Relaxed structures: AgZnInS3

In AgZnInS3, a fraction x of the S atoms was replaced by Se. Every composition used one cell of 12 atoms with 6 of these sites, and the atoms and the lattice relaxed.

AgZnInS3 (Cm), relaxed in r2SCANh:
{"group": "Cm", "cell": {"a": 13.308, "b": 3.957, "c": 5.753, "beta": 115.58}, "sites": [["Ag", "2a", 0.004, 0, 0.0166], ["In", "2a", 0.3338, 0, 0.3493], ["S", "2a", 0.0064, 0.5, 0.7391], ["S", "2a", 0.1723, 0, 0.4544], ["S", "2a", 0.3218, 0.5, 0.0735], ["Zn", "2a", 0.1625, 0.5, 0.6661]]}

AgZnInSeS2 (P1), relaxed in PBEsol (doubtful: it relaxed to a cell whose proportions differ from the given one's by over 8%):
12
Lattice="-4.231 -1.99 -5.2077 -6.7018 1.9999 0.0099 2.4631 3.9838 -5.2166" pbc="T T T"
Ag -8.324 3.847 -10.287
In -4.864 4.017 -8.603
S -7.282 3.979 -8.048
Zn -7.888 1.999 -6.927
S -3.504 3.963 -6.583
Se -3.538 0.019 -6.445
Ag -4.293 2.133 -5.08
Se -0.024 3.979 -4.907
S -6.789 2.015 -4.823
In -0.681 1.974 -3.379
S -3.114 2.015 -2.879
Zn -3.738 0.006 -1.832

AgZnInSeS2 (P1), relaxed in r2SCANh:
12
Lattice="-4.2658 -2.0017 -5.2685 -6.7563 2.0056 0.0117 2.4867 4.0028 -5.2785" pbc="T T T"
Ag -8.402 3.857 -10.394
In -4.9 4.032 -8.706
S -7.307 3.993 -8.123
Zn -7.951 2.005 -7.006
S -3.524 3.985 -6.708
Se -3.561 0.013 -6.563
Ag -4.317 2.143 -5.134
S -6.881 2.019 -4.858
Se -0.066 3.995 -4.945
In -0.68 1.981 -3.418
S -3.102 2.022 -2.89
Zn -3.765 0.003 -1.856

Ag2Zn2In2Se3S3 (P1), relaxed in PBEsol (doubtful: it relaxed to a cell whose proportions differ from the given one's by over 8%):
12
Lattice="-4.2634 -2.0131 -5.254 -6.7386 2.0119 0.0025 2.4764 4.0266 -5.2572" pbc="T T T"
Ag -8.419 3.896 -10.374
In -4.922 4.023 -8.642
S -7.358 4.019 -8.131
Zn -7.993 2.01 -7.071
S -3.532 4.033 -6.629
Se -3.578 0.001 -6.503
Ag -4.15 2.154 -5.141
Se -6.773 2.018 -4.904
Se -0.056 4.015 -4.924
In -0.704 2.011 -3.384
S -3.135 2.014 -2.885
Zn -3.772 -0.003 -1.833

Ag2Zn2In2Se3S3 (P1), relaxed in r2SCANh:
12
Lattice="-4.2956 -2.0217 -5.3188 -6.7895 2.0206 0.0025 2.4952 4.0445 -5.3224" pbc="T T T"
Ag -8.488 3.909 -10.496
In -4.956 4.041 -8.753
S -7.381 4.037 -8.213
Zn -8.05 2.021 -7.155
S -3.555 4.047 -6.761
Se -3.6 0.001 -6.627
Ag -4.185 2.164 -5.193
Se -0.099 4.033 -4.967
Se -6.863 2.028 -4.944
In -0.703 2.022 -3.425
S -3.125 2.025 -2.9
Zn -3.798 -0.003 -1.86

Ag2Zn2In2Se5S (P1), relaxed in PBEsol (doubtful: it relaxed to a cell whose proportions differ from the given one's by over 8%):
12
Lattice="-4.3317 -2.0449 -5.3295 -6.8575 2.0446 0.011 2.5257 4.0886 -5.34" pbc="T T T"
Ag -1.796 2.045 -10.622
In -4.977 4.088 -8.788
Se -7.515 4.088 -8.281
Zn -8.111 1.975 -7.14
Se -3.613 0.02 -6.663
Se -3.59 4.068 -6.644
Ag -4.254 2.043 -5.144
Se -6.887 2.046 -4.968
Se -0.058 4.086 -4.983
In -0.697 2.044 -3.468
S -3.141 2.045 -2.921
Zn -3.774 0.07 -1.817

Ag2Zn2In2Se5S (P1), relaxed in r2SCANh:
12
Lattice="-4.363 -2.0533 -5.3843 -6.9083 2.0525 0.0123 2.5457 4.1054 -5.3962" pbc="T T T"
Ag -1.814 2.051 -10.712
In -5.007 4.105 -8.882
Se -7.532 4.105 -8.348
Zn -8.171 1.986 -7.217
Se -3.633 0.014 -6.776
Se -3.61 4.09 -6.76
Ag -4.286 2.052 -5.194
Se -6.979 2.055 -5.001
Se -0.098 4.102 -5.016
In -0.696 2.051 -3.503
S -3.128 2.054 -2.93
Zn -3.801 0.067 -1.837

AgZnInSe3 (Cm), relaxed in r2SCANh:
{"group": "Cm", "cell": {"a": 13.917, "b": 4.149, "c": 6.014, "beta": 115.59}, "sites": [["Ag", "2a", 0.0034, 0, 0.0128], ["In", "2a", 0.3338, 0, 0.3506], ["Se", "2a", 0.0068, 0.5, 0.7447], ["Se", "2a", 0.17, 0, 0.45], ["Se", "2a", 0.3238, 0.5, 0.0736], ["Zn", "2a", 0.163, 0.5, 0.6673]]}
